Relaxed surfaces of BaSb2Te4 (Pnma)

Miller indices refer to the conventional cell with roughly a = 13.8 Å, b = 4.4 Å, c = 16.3 Å. A slab's termination, or an adsorbate's site, needn't be the most stable one. Unless it was free, the lattice is the bulk crystal's, which may come from another functional.

A (100) slab (4 Ba, 8 Sb and 16 Te atoms), relaxed in r2SCAN+rVV10:
28
Lattice="4.4208 0 0 0 16.1883 0 0 0 29.1421" pbc="T T F"
Te 3.316 2.266 8.255
Ba 1.105 4.951 8.513
Te 3.316 7.442 9.292
Te 1.105 15.022 9.756
Sb 1.105 9.71 10.161
Sb 1.105 1.621 10.283
Te 3.316 11.626 10.65
Te 1.105 4.585 11.836
Sb 3.316 14.642 11.847
Sb 3.316 6.535 12.219
Te 3.316 1.284 12.511
Te 1.105 8.731 12.802
Te 1.105 13.839 13.948
Ba 3.316 11.066 14.218
Ba 1.105 2.971 14.924
Te 3.316 5.745 15.194
Te 3.316 0.637 16.34
Te 1.105 9.378 16.632
Sb 1.105 14.629 16.923
Sb 1.105 6.548 17.295
Te 3.316 12.679 17.307
Te 1.105 3.532 18.493
Sb 3.316 9.715 18.859
Sb 3.316 1.616 18.982
Te 3.316 6.928 19.386
Te 1.105 15.536 19.85
Ba 3.316 13.045 20.629
Te 1.105 10.36 20.888

A (011) slab (12 Ba, 24 Sb and 48 Te atoms), relaxed in r2SCAN+rVV10:
84
Lattice="13.8049 0 0 0 16.781 0 0 0 27.7464" pbc="T T F"
Te 9.623 6.323 7.909
Te 11.084 14.713 7.909
Te 5.574 7.402 8.266
Te 1.618 8.179 8.287
Te 1.329 15.792 8.266
Te 5.285 16.569 8.287
Sb 12.598 7.109 8.444
Sb 8.11 15.5 8.444
Te 6.461 3.652 8.997
Te 0.442 12.043 8.997
Sb 0.951 1.614 9.246
Ba 10.066 3.212 9.207
Sb 5.951 10.005 9.246
Ba 10.641 11.603 9.207
Te 13.289 4.732 9.773
Ba 3.191 5.437 9.825
Te 7.418 13.123 9.773
Ba 3.712 13.827 9.825
Sb 7.653 6.277 9.965
Sb 13.054 14.668 9.965
Sb 5.87 1.291 10.641
Sb 1.033 9.681 10.641
Te 8.687 0.269 10.734
Te 12.478 0.953 10.739
Te 12.021 8.66 10.734
Te 8.229 9.343 10.739
Te 2.889 2.096 11.268
Te 4.013 10.486 11.268
Te 9.696 5.07 12.194
Te 11.011 13.461 12.194
Sb 12.826 5.92 12.567
Te 5.51 6.3 12.642
Te 1.725 6.969 12.634
Sb 7.881 14.311 12.567
Te 1.392 14.691 12.642
Te 5.177 15.36 12.634
Sb 0.778 0.763 13.464
Sb 6.124 9.154 13.464
Ba 10.16 1.905 13.56
Te 6.496 2.502 13.61
Ba 10.547 10.296 13.56
Te 0.406 10.893 13.61
Te 13.398 3.559 14.136
Te 7.309 11.95 14.136
Ba 3.257 4.156 14.186
Ba 3.645 12.547 14.186
Sb 7.681 5.298 14.283
Sb 13.027 13.689 14.283
Te 12.079 7.483 15.112
Te 8.294 8.152 15.105
Te 8.628 15.873 15.112
Te 12.413 16.542 15.105
Sb 5.924 0.141 15.18
Sb 0.979 8.531 15.18
Te 2.794 0.991 15.552
Te 4.109 9.382 15.552
Te 9.792 3.966 16.478
Te 10.915 12.356 16.478
Te 5.576 5.109 17.007
Te 1.784 5.792 17.012
Te 1.327 13.499 17.007
Te 5.118 14.183 17.012
Sb 12.772 4.771 17.105
Sb 7.935 13.161 17.105
Sb 6.152 8.175 17.781
Sb 0.751 16.565 17.781
Ba 10.093 0.625 17.922
Ba 10.614 9.015 17.922
Te 6.386 1.329 17.973
Te 0.516 9.719 17.973
Ba 3.164 2.849 18.539
Sb 7.854 4.447 18.501
Ba 3.739 11.239 18.539
Sb 12.853 12.837 18.501
Te 13.363 2.409 18.749
Te 7.344 10.8 18.749
Sb 1.207 7.342 19.303
Sb 5.695 15.733 19.303
Te 12.187 6.273 19.46
Te 8.231 7.05 19.481
Te 8.52 14.664 19.46
Te 12.476 15.441 19.481
Te 4.182 8.129 19.837
Te 2.72 16.519 19.837

A (101) slab (4 Ba, 8 Sb and 16 Te atoms), relaxed in r2SCAN+rVV10 with the first 13 atoms held:
28
Lattice="4.4208 0 0 0 21.2752 0 0 0 27.3862" pbc="T T F"
Te 1.105 7.725 11.482
Te 3.316 0.036 12.053
Te 1.105 17.501 12.216
Sb 3.316 5.617 12.273
Te 3.316 13.837 12.449
Te 1.105 3.784 13.135
Sb 1.105 0.745 14.032
Te 1.105 10.71 13.966
Ba 3.316 16.693 14.837
Te 3.316 6.962 15.218
Sb 3.316 12.471 15.308
Te 1.105 19.483 15.556
Te 3.316 1.792 15.983
Te 3.316 8.974 8.147
Te 1.105 20.019 8.53
Sb 1.105 7.094 8.747
Te 3.316 16.22 8.757
Te 3.316 4.641 9.491
Ba 1.105 1.964 10.116
Sb 3.316 18.791 10.064
Sb 1.105 15.205 10.624
Ba 3.316 10.453 11.355
Sb 1.105 9.05 16.31
Ba 1.105 4.557 16.422
Te 1.105 14.216 16.399
Te 3.316 10.567 17.633
Sb 3.316 21.038 17.887
Te 1.105 1.125 19.243

A (111) slab (12 Ba, 24 Sb and 48 Te atoms), relaxed in r2SCAN+rVV10 with the first 36 atoms held:
84
Lattice="14.4954 0 0 1.3482 16.7268 0 0 0 28.0305" pbc="T T F"
Te 10.599 1.738 11.618
Sb 2.484 2.9 11.633
Te 10.869 10.772 11.659
Te 1.256 5.801 11.981
Te 2.789 13.046 11.975
Te 6.593 0.382 12.338
Te 7.671 8.074 12.297
Sb 1.561 15.946 12.322
Te 14.514 9.84 12.623
Te 14.244 2.082 12.914
Sb 10.544 15.945 12.897
Ba 4.752 6.122 13.222
Te 11.604 6.583 13.211
Sb 8.134 10.863 13.176
Ba 5.867 14.45 13.358
Te 13.509 14.847 13.592
Te 7.829 4.222 13.746
Sb 2.622 10.584 13.678
Te 9.362 13.565 14.285
Te 3.682 2.94 14.438
Sb 14.569 7.202 14.353
Ba 11.325 3.337 14.672
Te 5.588 11.204 14.82
Ba 12.44 11.665 14.809
Sb 9.058 6.924 14.855
Sb 6.648 1.842 15.134
Te 2.948 15.704 15.117
Te 2.677 7.947 15.408
Te 9.251 0.678 15.693
Sb 1.136 1.84 15.708
Te 9.521 9.712 15.733
Te 1.441 11.986 16.049
Te 14.403 4.741 16.056
Te 6.322 7.015 16.372
Sb 14.708 14.886 16.397
Te 6.593 16.049 16.412
Te 4.243 14.109 7.937
Te 8.978 9.119 8.232
Te 7.675 1.578 8.296
Te 1.208 10.901 8.481
Sb 1.462 0.192 8.592
Te 1.167 3.078 8.987
Sb 10.141 0.557 9.064
Te 12.882 7.588 9.076
Ba 6.331 7.202 9.313
Ba 7.303 15.452 9.267
Sb 9.333 11.586 9.429
Te 9.279 5.208 9.465
Sb 3.7 11.848 9.493
Te 14.844 16.043 9.6
Te 10.75 14.748 10.116
Sb 1.138 8.534 10.309
Te 5.046 4.163 10.361
Ba 12.802 4.433 10.457
Sb 10.458 7.739 10.54
Ba 13.854 12.823 10.648
Te 6.876 12.182 10.747
Te 3.063 0.024 10.946
Sb 7.753 3.121 10.965
Te 3.93 8.924 11.284
Te 13.262 8.863 16.746
Te 12.78 1.036 17.084
Sb 9.439 14.666 17.065
Te 10.316 5.604 17.283
Ba 3.338 4.964 17.383
Sb 6.734 10.047 17.49
Ba 4.389 13.354 17.574
Sb 1.559 9.253 17.721
Te 12.146 13.624 17.669
Te 6.442 3.039 17.915
Te 2.348 1.744 18.431
Sb 13.492 5.938 18.537
Sb 7.858 6.2 18.602
Te 7.913 12.579 18.565
Ba 10.86 10.585 18.717
Ba 9.888 2.334 18.764
Sb 5.702 0.503 18.967
Te 4.31 10.199 18.954
Te 1.53 14.709 19.044
Sb 14.382 0.867 19.439
Te 1.489 6.885 19.549
Te 9.517 16.209 19.735
Te 8.214 8.668 19.799
Te 12.949 3.678 20.093
